Relaxed structures from a DFT study of these cases:
- an O vacancy with added 2 F near the interface of orthorhombic Hf0.5Zr0.5O2(100) on amorphous SiO2
- an O vacancy near the interface of orthorhombic Hf0.5Zr0.5O2(100) on amorphous SiO2

They can include metastable forms and reference structures, such as a clean host or a free molecule. Learned potentials proposed many of the starting structures, and made any amorphous part.

A periodic cell (F2Hf25O173Si37Zr25, charge +1, net moment 1 μB), relaxed in r2SCAN:
262
Lattice="11.3069 0 0 0.0483 11.343 0 0 0 25.8547" pbc="T T T"
O 11.18 10.264 0.03
O 6.738 1.076 0.149
O 2.82 5.992 0.058
O 4.712 7.776 0.237
O 9.307 1.892 0.292
O 0.33 6.763 0.285
O 7.16 8.814 0.275
O 2.443 10.857 0.336
O 4.861 4.168 0.409
Zr 9.094 4.129 0.949
Zr 2.429 1.849 0.964
Hf 1.053 4.95 0.951
Zr 11.315 8.591 1.179
Hf 5.902 2.81 1.348
Zr 4.611 5.92 1.25
Zr 6.864 10.729 1.279
Hf 10.48 0.61 1.432
Hf 8.22 7.415 1.392
Hf 3.641 9.53 1.362
O 1.946 8.434 1.748
O 8.815 10.728 1.713
O 4.266 1.585 1.784
O 10.902 3.694 1.838
O 6.55 6.239 1.83
O 7.688 3.337 2.423
O 2.018 3.426 2.436
O 0.96 1.087 2.47
O 9.923 7.934 2.547
O 5.374 10.127 2.482
O 3.2 5.605 2.608
O 8.867 5.634 2.579
O 6.513 1.054 2.726
O 11.059 10.234 2.679
O 4.177 7.958 2.753
O 0.698 6.158 2.907
O 5.293 4.015 3.016
O 7.505 8.671 2.985
O 3.041 10.725 3.021
O 9.802 1.613 3.106
Zr 0.267 2.863 3.632
Zr 2.416 7.325 3.632
Zr 4.68 0.577 3.685
Zr 7.049 5.127 3.651
Zr 9.286 9.701 3.727
Hf 7.976 1.834 4.018
Hf 3.433 4.098 4.003
Hf 10.297 6.317 4.012
Hf 5.694 8.593 4.03
Hf 1.253 10.907 4.007
O 3.482 2.006 4.433
O 10.335 4.252 4.505
O 5.843 6.538 4.486
O 1.266 8.807 4.464
O 8.091 11.111 4.505
O 0.51 1.299 5.048
O 7.305 3.573 5.059
O 2.763 5.828 5.095
O 9.581 8.105 5.054
O 5.07 10.359 5.056
O 1.683 3.574 5.224
O 8.483 5.841 5.227
O 6.169 1.319 5.285
O 3.974 8.085 5.322
O 10.746 10.393 5.27
O 4.678 4.261 5.708
O 0.201 6.539 5.693
O 6.985 8.829 5.703
O 2.484 11.089 5.713
O 9.172 2.018 5.762
Zr 2.323 1.823 6.302
Zr 9.114 4.093 6.313
Zr 4.581 6.345 6.317
Zr 0.083 8.637 6.287
Zr 6.858 10.923 6.301
Hf 10.388 0.646 6.633
Hf 8.135 7.427 6.609
Hf 3.659 9.688 6.643
Hf 5.867 2.898 6.662
Hf 1.361 5.144 6.661
O 4.164 1.729 7.134
O 6.437 6.245 7.125
O 1.922 8.559 7.143
O 8.707 10.823 7.14
O 10.947 3.991 7.174
O 0.859 1.134 7.623
O 9.904 7.957 7.645
O 7.637 3.445 7.728
O 3.136 5.672 7.69
O 5.428 10.233 7.662
O 11.065 10.229 7.846
O 6.553 1.172 7.923
O 1.978 3.421 7.919
O 8.78 5.696 7.86
O 4.269 7.992 7.921
O 0.746 6.288 8.341
O 7.525 8.56 8.349
O 9.793 1.743 8.425
O 5.242 3.96 8.411
O 3.078 10.797 8.388
Zr 6.946 5.221 8.946
Zr 2.501 7.435 8.909
Zr 9.201 9.768 8.875
Zr 4.771 0.653 8.975
Zr 0.199 2.879 8.989
Hf 10.211 6.403 9.197
Hf 1.25 10.856 9.172
Hf 7.94 1.941 9.348
Hf 3.422 4.018 9.349
Hf 5.718 8.713 9.318
O 5.692 6.609 9.712
O 1.242 8.805 9.729
O 3.432 1.958 9.797
O 10.33 4.364 9.848
O 8.238 11.268 9.903
O 0.641 1.208 10.162
O 9.604 8.171 10.249
O 5.181 10.466 10.248
O 2.712 5.823 10.265
O 7.308 3.708 10.426
O 8.417 5.985 10.434
O 10.698 10.403 10.361
O 6.224 1.461 10.562
O 3.863 8.19 10.627
O 1.624 3.53 10.653
O 0.031 6.585 11.017
O 7.005 8.95 10.976
O 9.178 2.194 11.143
O 4.635 4.295 11.053
O 2.361 10.856 11.209
Zr 11.307 8.704 11.399
Zr 4.459 6.361 11.478
Zr 2.284 1.554 11.589
Zr 9.015 4.277 11.556
Hf 10.09 0.463 11.693
Zr 6.781 11.035 11.687
Hf 1.219 5.249 11.849
Hf 8.199 7.568 11.871
O 4.216 1.687 12.222
Hf 5.848 3.002 12.154
O 6.378 6.386 12.196
F 1.775 8.147 12.275
Hf 3.467 9.481 12.352
O 10.89 3.962 12.518
O 8.566 11.037 12.519
O 0.346 1.469 12.665
O 2.959 5.869 12.865
O 9.861 8.203 12.892
O 11.052 10.283 12.934
O 8.781 5.826 13.032
O 5.023 10.583 12.98
O 6.3 1.237 13.195
O 7.476 3.817 13.248
O 4.62 7.774 13.22
O 1.958 3.28 13.299
Si 0.337 2.875 13.442
Si 4.713 0.763 13.625
Si 6.104 7.245 13.622
O 7.269 8.314 13.567
F 2.922 0.626 13.651
O 4.628 3.585 13.76
O 0.74 5.869 13.759
Si 10.331 9.289 14.031
O 2.653 9.627 14.119
Si 7.811 5.147 14.183
Si 2.199 6.113 14.365
Si 3.199 3.571 14.467
O 6.492 6.032 14.656
O 0.262 8.664 14.842
O 11.059 2.69 14.883
O 9.208 9.645 15.135
O 2.803 4.913 15.241
Si 1.822 8.854 15.235
O 4.82 0.866 15.284
O 2.46 7.375 15.305
O 8.688 4.981 15.524
O 2.866 2.428 15.562
O 0.349 0.271 15.996
Si 11.067 1.756 16.201
Si 4.163 1.896 16.366
O 9.496 7.368 16.43
O 9.511 1.591 16.595
O 5.067 3.245 16.591
Si 9.203 8.958 16.627
Si 9.418 5.782 16.739
O 1.773 9.538 16.71
O 10.821 5.018 17.025
Si 0.541 10.482 17.172
O 0.564 2.607 17.31
O 7.521 3.127 17.337
O 7.782 9.17 17.425
O 10.446 9.671 17.412
Si 6.069 3.644 17.786
O 3.781 1.394 17.873
Si 8.712 2.199 17.858
Si 11.114 3.811 18.084
O 6.135 5.219 18.183
O 8.685 5.611 18.157
O 0.883 11.265 18.545
O 8.085 0.97 18.682
O 9.767 3.113 18.699
Si 7.081 8.945 18.899
Si 7.379 5.854 19.042
O 5.613 2.801 19.092
O 5.461 9.073 19.172
Si 4.315 1.874 19.346
O 0.751 4.331 19.256
O 7.351 7.426 19.337
O 1.324 6.918 19.68
O 7.769 10.001 19.911
Si 8.442 0.094 19.983
Si 0.308 10.932 20.019
O 10.063 11.246 20.102
O 4.767 0.565 20.157
O 0.535 9.361 20.237
Si 1.151 5.436 20.32
O 3.336 2.682 20.384
O 3.091 8.759 20.445
O 7.493 5.094 20.459
Si 1.576 8.217 20.622
Si 4.703 8.821 20.602
O 2.559 5.077 21.005
O 0.98 0.474 21.146
O 5.061 4.46 21.219
O 7.979 0.929 21.263
O 5.211 7.465 21.337
Si 3.573 3.918 21.439
O 0.04 5.527 21.51
Si 4.71 0.178 21.729
Si 6.577 4.653 21.708
O 5.086 9.95 21.704
O 1.17 7.801 22.155
O 7.173 3.28 22.289
O 3.27 0.423 22.366
Si 7.234 1.684 22.44
Si 1.7 0.661 22.559
O 5.757 1.05 22.598
Si 0.392 6.489 22.761
O 6.52 5.811 22.857
Si 5.449 7.024 22.872
O 3.428 3.632 23.042
O 1.407 2.132 23.174
O 4.039 6.576 23.539
O 1.532 5.83 23.713
O 10.391 6.736 23.666
O 1.239 10.916 23.668
O 8.115 1.429 23.782
O 6.017 8.242 23.797
Si 2.532 2.838 24.14
Si 2.713 6.655 24.444
O 2.289 8.227 24.812
O 3.325 1.722 24.988
Si 7.936 1.918 25.282
Si 10.172 6.441 25.26
Si 5.752 8.726 25.299
Si 1.131 11.092 25.254
O 1.886 3.569 25.506
O 10.662 4.782 25.523
O 7.426 3.417 25.643
O 5.158 10.18 25.727
O 0.605 1.218 25.795
O 8.627 5.908 25.815
O 9.678 7.997 25.849

A periodic cell (F2Hf25O173Si37Zr25, charge +1, net moment 1 μB), relaxed in r2SCAN:
262
Lattice="11.3069 0 0 0.0483 11.343 0 0 0 25.8547" pbc="T T T"
O 11.171 10.263 0.039
O 6.732 1.074 0.15
O 2.817 5.991 0.057
O 4.709 7.772 0.234
O 9.302 1.883 0.275
O 0.329 6.761 0.285
O 7.158 8.812 0.275
O 2.438 10.855 0.334
O 4.86 4.17 0.411
Zr 9.09 4.124 0.947
Zr 2.425 1.849 0.967
Hf 1.05 4.949 0.956
Zr 11.312 8.587 1.183
Hf 5.898 2.809 1.349
Zr 4.608 5.92 1.253
Zr 6.861 10.727 1.28
Hf 10.471 0.612 1.435
Hf 8.218 7.412 1.394
Hf 3.638 9.53 1.362
O 1.943 8.433 1.75
O 8.81 10.73 1.716
O 4.261 1.586 1.785
O 10.899 3.69 1.837
O 6.547 6.239 1.832
O 7.684 3.336 2.422
O 2.015 3.426 2.441
O 0.955 1.088 2.472
O 9.92 7.933 2.55
O 5.37 10.126 2.48
O 3.196 5.605 2.611
O 8.865 5.632 2.582
O 6.507 1.054 2.73
O 4.175 7.956 2.749
O 11.054 10.234 2.68
O 0.695 6.157 2.909
O 5.29 4.016 3.019
O 7.503 8.671 2.982
O 3.038 10.727 3.015
O 9.795 1.617 3.106
Zr 0.263 2.864 3.636
Zr 2.417 7.325 3.636
Zr 4.674 0.578 3.686
Zr 7.048 5.126 3.655
Zr 9.283 9.7 3.731
Hf 7.97 1.836 4.023
Hf 3.431 4.099 4.008
Hf 10.296 6.315 4.019
Hf 5.694 8.591 4.028
Hf 1.247 10.909 4.006
O 3.484 2.01 4.438
O 10.334 4.252 4.511
O 5.843 6.537 4.489
O 1.265 8.808 4.466
O 8.089 11.114 4.507
O 0.505 1.301 5.047
O 5.071 10.357 5.049
O 7.303 3.575 5.063
O 2.762 5.829 5.102
O 9.581 8.104 5.058
O 1.682 3.574 5.232
O 8.483 5.839 5.234
O 6.164 1.321 5.295
O 3.969 8.083 5.316
O 10.743 10.396 5.268
O 4.678 4.266 5.713
O 0.204 6.537 5.701
O 6.987 8.828 5.697
O 2.488 11.095 5.698
O 9.168 2.021 5.767
Zr 2.32 1.823 6.307
Zr 9.113 4.094 6.323
Zr 4.576 6.348 6.322
Zr 0.085 8.639 6.288
Zr 6.856 10.922 6.301
Hf 10.382 0.648 6.637
Hf 8.132 7.425 6.614
Hf 3.661 9.693 6.633
Hf 5.862 2.907 6.672
Hf 1.363 5.144 6.674
O 6.431 6.246 7.131
O 8.7 10.826 7.147
O 4.16 1.748 7.152
O 10.952 3.993 7.183
O 1.924 8.574 7.15
O 0.848 1.138 7.616
O 7.631 3.454 7.735
O 3.137 5.677 7.706
O 9.904 7.955 7.651
O 5.429 10.232 7.65
O 11.055 10.221 7.832
O 6.553 1.177 7.935
O 1.995 3.41 7.933
O 8.778 5.7 7.871
O 4.27 7.997 7.914
O 7.521 8.556 8.345
O 3.088 10.835 8.342
O 9.784 1.753 8.437
O 5.237 3.963 8.428
O 0.748 6.279 8.354
Zr 2.515 7.441 8.926
Zr 9.206 9.752 8.864
Zr 4.775 0.659 8.972
Zr 0.206 2.885 8.997
Zr 6.932 5.237 8.96
Hf 10.215 6.4 9.208
Hf 1.27 10.84 9.152
Hf 5.702 8.71 9.32
Hf 7.93 1.962 9.353
Hf 3.417 4.032 9.386
O 5.671 6.612 9.726
O 1.22 8.779 9.712
O 3.498 1.967 9.911
O 10.313 4.367 9.856
O 8.246 11.283 9.901
O 0.664 1.2 10.144
O 5.227 10.479 10.222
O 2.717 5.843 10.295
O 9.61 8.168 10.258
O 10.7 10.401 10.339
O 7.294 3.719 10.431
O 8.412 5.994 10.45
O 6.194 1.469 10.587
O 1.608 3.547 10.629
O 3.86 8.232 10.645
O 7.037 8.953 10.949
O 0.058 6.598 11.033
O 2.382 10.806 11.031
O 4.625 4.319 11.082
O 9.151 2.193 11.156
Zr 11.32 8.716 11.391
Zr 4.429 6.44 11.515
Zr 2.286 1.454 11.588
Zr 9.004 4.284 11.562
Zr 6.847 10.999 11.61
Hf 10.083 0.459 11.664
Hf 1.222 5.245 11.86
Hf 8.221 7.583 11.89
Hf 5.818 3.038 12.161
O 6.363 6.449 12.205
F 1.777 8.28 12.385
O 10.877 3.967 12.515
O 8.607 10.951 12.493
O 0.313 1.486 12.609
O 4.205 1.626 12.552
Hf 3.392 9.627 12.575
O 2.927 5.918 12.913
O 9.903 8.201 12.909
O 11.088 10.294 12.921
O 8.774 5.843 13.041
O 5.138 10.575 13.034
O 6.519 1.267 13.189
O 1.97 3.26 13.25
O 7.429 3.867 13.233
O 4.611 7.841 13.246
F 2.509 0.198 13.277
Si 0.343 2.871 13.409
Si 6.1 7.311 13.628
O 7.284 8.362 13.564
Si 5.069 0.738 13.692
O 4.665 3.709 13.75
O 0.702 5.831 13.778
Si 10.371 9.307 14.031
Si 7.781 5.185 14.181
Si 3.219 3.54 14.403
Si 2.144 6.061 14.423
O 2.845 9.525 14.443
O 6.489 6.098 14.666
O 11.113 2.657 14.864
O 0.303 8.72 14.868
O 9.226 9.653 15.121
O 2.746 4.816 15.244
O 4.896 0.793 15.308
O 2.933 2.307 15.42
Si 1.829 8.783 15.411
O 8.654 4.977 15.52
O 2.345 7.256 15.463
O 0.377 0.239 16.024
Si 11.11 1.738 16.189
Si 4.178 1.858 16.342
O 9.478 7.367 16.415
O 9.547 1.592 16.568
O 5.079 3.202 16.56
Si 9.164 8.956 16.606
Si 9.406 5.779 16.723
O 1.693 9.459 16.885
O 10.815 5.015 16.991
Si 0.475 10.47 17.23
O 0.602 2.62 17.283
O 7.529 3.074 17.335
O 7.724 9.154 17.376
O 10.363 9.686 17.44
O 3.752 1.383 17.843
Si 8.75 2.174 17.843
Si 6.078 3.6 17.767
Si 11.132 3.816 18.052
O 8.687 5.598 18.148
O 6.138 5.176 18.154
O 0.752 11.318 18.579
O 8.165 0.924 18.662
O 9.795 3.105 18.674
Si 7.044 8.93 18.86
Si 7.369 5.834 19.017
O 5.599 2.762 19.066
O 0.756 4.353 19.228
O 5.431 9.07 19.157
Si 4.284 1.86 19.328
O 7.31 7.407 19.288
O 1.33 6.928 19.679
O 7.746 9.974 19.872
Si 8.418 0.064 19.996
O 4.712 0.549 20.144
Si 0.262 10.935 20.07
O 0.542 9.367 20.229
Si 1.151 5.444 20.309
O 10.017 11.193 20.265
O 3.317 2.685 20.362
O 7.481 5.091 20.442
O 3.087 8.771 20.466
Si 1.575 8.222 20.627
Si 4.699 8.828 20.603
O 2.555 5.077 20.997
O 0.969 0.488 21.16
O 7.871 0.921 21.226
O 5.056 4.446 21.201
O 5.208 7.472 21.335
Si 3.565 3.913 21.427
O 0.039 5.528 21.5
Si 4.684 0.18 21.725
Si 6.569 4.654 21.696
O 5.101 9.961 21.697
O 1.159 7.804 22.156
O 7.169 3.287 22.284
O 3.248 0.398 22.375
Si 7.192 1.69 22.432
Si 1.684 0.659 22.575
O 5.702 1.087 22.592
O 6.512 5.811 22.843
Si 0.388 6.486 22.758
Si 5.444 7.027 22.869
O 3.423 3.623 23.03
O 1.4 2.132 23.187
O 4.037 6.572 23.536
O 1.531 5.827 23.707
O 10.388 6.728 23.665
O 1.215 10.912 23.676
O 8.082 1.419 23.767
O 6.014 8.241 23.796
Si 2.533 2.839 24.143
Si 2.71 6.653 24.442
O 2.286 8.225 24.807
O 3.327 1.725 24.99
Si 7.926 1.912 25.271
Si 10.171 6.437 25.261
Si 5.75 8.724 25.299
Si 1.121 11.09 25.262
O 1.887 3.571 25.509
O 10.661 4.78 25.525
O 7.423 3.413 25.638
O 5.155 10.178 25.726
O 0.601 1.218 25.8
O 8.624 5.903 25.816
O 9.676 7.992 25.85

A periodic cell (F2Hf25O173Si37Zr25, charge +2), relaxed in r2SCAN:
262
Lattice="11.3069 0 0 0.0483 11.343 0 0 0 25.8547" pbc="T T T"
O 9.696 7.979 0
O 11.198 10.27 0.036
O 6.734 1.069 0.147
O 2.861 5.995 0.125
O 4.923 7.667 0.247
O 9.306 1.89 0.295
O 0.343 6.774 0.32
O 7.258 8.835 0.253
O 2.467 10.94 0.34
O 4.872 4.139 0.39
Zr 2.402 1.844 0.98
Zr 9.103 4.11 0.959
Hf 1.084 4.975 0.997
Zr 11.31 8.609 1.192
Hf 3.593 9.368 1.153
Hf 5.906 2.779 1.343
Zr 4.65 5.858 1.3
Zr 6.846 10.703 1.261
Hf 10.464 0.607 1.433
Hf 8.228 7.396 1.401
O 8.806 10.73 1.727
O 4.247 1.59 1.766
O 10.915 3.681 1.833
O 6.598 6.193 1.85
O 1.883 8.446 1.866
O 7.681 3.316 2.427
O 2.019 3.403 2.441
O 5.332 10.08 2.406
O 0.943 1.08 2.463
O 3.174 5.579 2.627
O 8.892 5.605 2.584
O 9.918 7.922 2.55
O 6.483 1.028 2.725
O 4.166 7.91 2.688
O 11.045 10.228 2.685
O 0.694 6.122 2.928
O 5.28 4.04 2.986
O 7.493 8.658 2.972
O 3.018 10.698 2.983
O 9.791 1.61 3.108
Zr 4.622 0.515 3.628
Zr 0.253 2.845 3.635
Zr 2.427 7.317 3.64
Zr 7.061 5.109 3.656
Zr 9.275 9.691 3.725
Hf 7.953 1.809 4.016
Hf 3.429 4.076 4.009
Hf 10.299 6.301 4.019
Hf 5.668 8.578 3.98
Hf 1.263 10.876 3.986
O 3.482 1.981 4.425
O 10.33 4.235 4.515
O 5.826 6.521 4.47
O 1.255 8.79 4.492
O 8.082 11.094 4.506
O 0.511 1.274 5.04
O 5.065 10.33 5.024
O 7.297 3.549 5.06
O 2.757 5.804 5.112
O 9.572 8.088 5.056
O 1.677 3.552 5.229
O 8.473 5.824 5.227
O 6.167 1.294 5.298
O 3.949 8.067 5.284
O 10.727 10.376 5.271
O 4.682 4.242 5.706
O 0.19 6.52 5.71
O 6.967 8.804 5.685
O 2.488 11.073 5.701
O 9.169 2.002 5.759
Zr 2.317 1.8 6.289
Zr 9.111 4.073 6.308
Zr 4.576 6.33 6.298
Zr 0.073 8.624 6.282
Zr 6.848 10.896 6.283
Hf 10.385 0.629 6.616
Hf 8.124 7.416 6.597
Hf 3.652 9.668 6.621
Hf 5.865 2.871 6.655
Hf 1.361 5.127 6.661
O 4.154 1.718 7.14
O 6.43 6.229 7.119
O 1.919 8.547 7.146
O 8.695 10.816 7.142
O 10.944 3.973 7.178
O 0.851 1.121 7.619
O 9.889 7.948 7.649
O 5.409 10.221 7.647
O 7.632 3.426 7.729
O 3.139 5.656 7.695
O 11.06 10.216 7.842
O 6.542 1.154 7.939
O 1.977 3.406 7.929
O 8.775 5.681 7.855
O 4.269 7.976 7.899
O 0.745 6.277 8.345
O 7.512 8.56 8.349
O 9.787 1.727 8.431
O 5.241 3.945 8.417
O 3.07 10.784 8.378
Zr 6.938 5.209 8.928
Zr 2.496 7.426 8.896
Zr 9.2 9.762 8.863
Zr 4.755 0.634 8.959
Zr 0.19 2.87 8.979
Hf 10.207 6.395 9.185
Hf 1.241 10.848 9.16
Hf 7.938 1.925 9.338
Hf 3.42 4.014 9.341
Hf 5.703 8.703 9.299
O 5.69 6.602 9.704
O 1.241 8.8 9.73
O 3.437 1.945 9.816
O 10.324 4.354 9.844
O 8.235 11.257 9.918
O 0.641 1.202 10.162
O 9.597 8.162 10.246
O 5.183 10.455 10.243
O 2.711 5.814 10.266
O 7.301 3.696 10.429
O 8.413 5.973 10.424
O 10.694 10.398 10.357
O 6.215 1.453 10.58
O 3.857 8.187 10.607
O 1.623 3.523 10.661
O 11.331 6.576 11.019
O 6.993 8.936 10.989
O 9.168 2.191 11.149
O 4.64 4.293 11.065
O 2.368 10.869 11.206
Zr 11.304 8.696 11.394
Zr 9.024 4.273 11.545
Zr 4.46 6.361 11.46
Zr 2.255 1.562 11.58
Hf 10.076 0.455 11.69
Zr 6.778 11.022 11.69
Hf 1.224 5.25 11.847
Hf 8.209 7.549 11.846
Hf 5.893 3.001 12.101
O 4.215 1.756 12.246
O 6.376 6.388 12.189
F 1.777 8.145 12.268
Hf 3.464 9.486 12.328
O 10.888 3.974 12.514
O 8.555 11.037 12.534
O 0.326 1.476 12.665
O 2.97 5.871 12.866
O 9.848 8.203 12.885
O 11.04 10.28 12.926
O 8.779 5.828 13.024
O 5.002 10.614 12.967
O 6.296 1.246 13.194
O 7.465 3.826 13.247
O 4.62 7.789 13.202
O 1.939 3.283 13.311
Si 0.314 2.881 13.446
F 2.924 0.668 13.648
Si 4.717 0.785 13.641
Si 6.095 7.247 13.607
O 7.257 8.33 13.553
O 4.598 3.526 13.781
O 0.752 5.87 13.766
Si 10.321 9.286 14.03
O 2.646 9.651 14.095
Si 7.818 5.152 14.183
Si 2.214 6.13 14.361
Si 3.155 3.554 14.487
O 6.492 6.045 14.648
O 0.263 8.662 14.823
O 11.039 2.728 14.888
O 9.195 9.635 15.129
O 2.826 4.925 15.238
Si 1.82 8.877 15.221
O 4.805 0.883 15.296
O 2.474 7.401 15.287
O 8.694 4.999 15.521
O 2.831 2.42 15.589
O 0.337 0.309 15.96
Si 11.049 1.787 16.206
Si 4.14 1.896 16.393
O 9.505 7.38 16.442
O 9.493 1.609 16.589
O 5.026 3.258 16.608
Si 9.202 8.97 16.636
O 1.767 9.58 16.683
Si 9.414 5.796 16.752
O 10.814 5.036 17.056
Si 0.535 10.529 17.144
O 0.54 2.636 17.322
O 7.489 3.122 17.327
O 7.783 9.169 17.436
O 10.445 9.71 17.39
Si 6.046 3.641 17.802
O 3.762 1.376 17.887
Si 8.686 2.202 17.855
Si 11.086 3.825 18.119
O 6.111 5.212 18.21
O 8.654 5.613 18.15
O 0.82 0.012 18.494
O 8.074 0.961 18.672
O 9.73 3.12 18.702
Si 7.09 8.947 18.918
O 5.598 2.777 19.094
Si 7.363 5.852 19.057
O 5.473 9.087 19.194
O 0.689 4.33 19.324
Si 4.297 1.858 19.363
O 7.345 7.423 19.353
O 1.274 6.921 19.669
O 7.806 9.994 19.918
Si 8.456 0.1 19.978
Si 0.323 10.971 19.968
O 0.548 9.391 20.066
O 10.083 11.297 20.101
O 4.744 0.553 20.179
Si 1.169 5.452 20.344
O 3.311 2.676 20.385
O 3.084 8.744 20.41
O 7.497 5.087 20.47
Si 1.548 8.252 20.555
Si 4.691 8.811 20.608
O 2.638 5.129 20.908
O 1.034 0.441 21.126
O 5.086 4.394 21.229
O 7.986 0.931 21.256
O 5.198 7.453 21.344
Si 3.572 3.933 21.409
O 0.176 5.528 21.631
Si 6.591 4.632 21.722
O 5.053 9.936 21.726
Si 4.712 0.17 21.753
O 1.074 7.948 22.088
O 7.207 3.272 22.312
O 3.29 0.455 22.42
Si 7.252 1.674 22.444
Si 1.708 0.647 22.556
O 5.776 1.039 22.603
Si 0.442 6.624 22.793
O 6.502 5.786 22.866
Si 5.474 7.037 22.882
O 3.342 3.705 23.013
O 1.391 2.112 23.183
O 4.083 6.702 23.637
O 10.398 6.766 23.667
O 1.238 10.908 23.665
O 8.13 1.405 23.788
O 1.597 6.193 23.832
O 6.156 8.235 23.757
Si 2.496 2.88 24.113
Si 2.809 6.924 24.619
O 3.356 1.812 24.982
Si 10.195 6.436 25.247
O 2.615 8.434 25.198
Si 1.139 11.102 25.247
Si 7.936 1.908 25.278
Si 5.865 8.681 25.261
O 1.851 3.595 25.487
O 10.696 4.794 25.534
O 7.433 3.408 25.648
O 5.194 10.109 25.653
O 0.6 1.229 25.782
O 8.655 5.892 25.816
